Relaxed structures: I41/amd Sn(101) on P63/mmc Hf3Al3C5(0001)

2 cells of Sn(101) on 4 of Hf3Al3C5(0001), with [010] along [1-100]; the film is strained by −0.4% and −1.7% in the plane and +1.2% along its normal. The learned potential PET-MAD placed the film on the substrate, for up to three pairs of terminations. DFT then relaxed up to 6 Å on each side of the interface, with the rest of the substrate held and the rest of the film rigid, and the same atoms of each slab alone.

The interface (Al12C20Hf12Sn20), relaxed in r2SCAN+rVV10:
64
Lattice="0 5.737 0 -6.6245 0 0 0 0 40.32" pbc="T T F"
Al -4.971 2.866 6.938
Al -1.659 2.866 6.938
Al -3.315 5.735 6.938
Al -0.003 5.735 6.938
C -4.971 0.953 7.158
C -1.659 0.953 7.158
C -3.315 3.822 7.158
C -0.003 3.822 7.158
Al -4.967 0.957 9.118
Al -1.655 0.957 9.118
Al -6.623 3.826 9.118
Al -3.311 3.826 9.118
C -3.312 0.001 10.028
C 0 0.001 10.028
C -4.968 2.869 10.028
C -1.656 2.869 10.028
Hf -3.313 1.911 11.41
Hf -0.001 1.911 11.41
Hf -4.969 4.78 11.41
Hf -1.657 4.78 11.41
C -4.968 0.956 12.706
C -1.656 0.956 12.706
C -3.312 3.825 12.706
C 0 3.825 12.706
Hf -4.967 2.866 14.04
Hf -1.656 2.866 14.041
Hf -6.624 5.734 14.041
Hf -3.313 5.735 14.041
C -6.624 1.911 15.4
C -3.311 1.91 15.399
C -4.966 4.779 15.398
C -1.655 4.779 15.399
Hf -4.967 0.954 16.665
Hf -1.653 0.952 16.665
Hf -3.311 3.821 16.665
Hf 0 3.821 16.665
C -4.969 2.865 18.126
C -1.655 2.865 18.134
C -6.622 5.735 18.131
C -3.306 5.733 18.133
Al -6.623 1.91 18.935
Al -3.304 1.909 18.926
Al -4.967 4.778 18.922
Al -1.656 4.779 18.938
Sn -3.694 1.903 21.618
Sn -4.794 4.772 21.648
Sn -0.143 1.907 21.702
Sn -1.265 4.776 21.666
Sn -2.717 1.904 24.346
Sn -2.208 4.772 24.473
Sn -5.246 4.776 24.551
Sn -6.26 1.907 24.725
Sn -4.054 1.907 27.021
Sn -0.742 4.776 27.021
Sn -1.153 1.907 27.799
Sn -4.465 4.776 27.799
Sn -5.541 1.907 29.816
Sn -2.229 4.775 29.816
Sn -2.644 1.908 30.69
Sn -5.956 4.777 30.69
Sn -0.238 1.902 32.599
Sn -3.55 4.771 32.599
Sn -4.005 1.904 33.425
Sn -0.692 4.773 33.425

The strained slab of I41/amd Sn(101) alone (Sn20), relaxed in r2SCAN+rVV10:
20
Lattice="0 5.737 0 -6.6245 0 0 0 0 25.6" pbc="T T F"
Sn -1.163 1.895 6.71
Sn -4.475 4.764 6.71
Sn -4.95 1.896 7.632
Sn -1.638 4.764 7.632
Sn -2.542 1.895 9.445
Sn -5.854 4.763 9.445
Sn -6.288 1.895 10.404
Sn -2.976 4.764 10.404
Sn -4.041 1.896 12.411
Sn -0.729 4.764 12.411
Sn -1.14 1.896 13.189
Sn -4.452 4.764 13.189
Sn -5.528 1.895 15.206
Sn -2.216 4.764 15.206
Sn -2.631 1.897 16.08
Sn -5.943 4.765 16.08
Sn -0.224 1.891 17.989
Sn -3.537 4.759 17.989
Sn -3.991 1.893 18.816
Sn -0.679 4.761 18.816

The interface (Al12C20Hf12Sn20), relaxed in r2SCAN+rVV10:
64
Lattice="0 5.737 0 -6.6245 0 0 0 0 40.32" pbc="T T F"
Al -6.62 1.913 7.126
Al -3.308 1.913 7.126
Al -4.964 4.782 7.126
Al -1.652 4.782 7.126
C -4.963 2.868 7.663
C -1.651 2.868 7.663
C -6.619 5.736 7.663
C -3.307 5.736 7.663
Hf -4.969 0.956 9.337
Hf -1.657 0.956 9.337
Hf -3.313 3.824 9.337
Hf -0.001 3.824 9.337
C -3.313 1.911 10.534
C -0.001 1.911 10.534
C -4.97 4.779 10.534
C -1.657 4.779 10.534
Hf -3.312 0 11.9
Hf 0 0 11.9
Hf -4.968 2.869 11.9
Hf -1.656 2.869 11.9
C -4.968 0.956 13.256
C -1.656 0.956 13.256
C -3.312 3.825 13.256
C 0 3.825 13.256
Hf -6.623 1.914 14.473
Hf -3.314 1.913 14.473
Hf -4.97 4.781 14.474
Hf -1.653 4.781 14.474
C -4.969 2.868 16.009
C -1.649 2.868 16.029
C -6.622 5.734 16.006
C -3.314 5.736 16.037
Al -4.981 0.963 16.734
Al -1.643 0.951 16.725
Al -6.613 3.831 16.74
Al -3.315 3.814 16.727
Al -3.313 0 18.692
Al -1.646 2.865 18.72
Al -6.623 0 18.779
C -4.968 0.956 18.764
C -1.655 0.954 18.755
Al -4.964 2.867 18.775
C -6.618 3.826 18.779
C -3.304 3.823 18.758
Sn -4.955 0.966 21.203
Sn -1.743 0.951 21.188
Sn -6.613 3.828 21.23
Sn -3.247 3.825 21.159
Sn -0.952 0.993 24.14
Sn -4.189 3.86 24.104
Sn -4.701 0.992 24.578
Sn -1.364 3.861 24.715
Sn -2.484 0.994 26.744
Sn -5.797 3.862 26.744
Sn -6.208 0.993 27.522
Sn -2.896 3.862 27.522
Sn -3.971 0.993 29.539
Sn -0.659 3.861 29.539
Sn -1.074 0.994 30.413
Sn -4.387 3.863 30.413
Sn -5.292 0.989 32.322
Sn -1.98 3.857 32.322
Sn -2.435 0.99 33.148
Sn -5.747 3.859 33.148
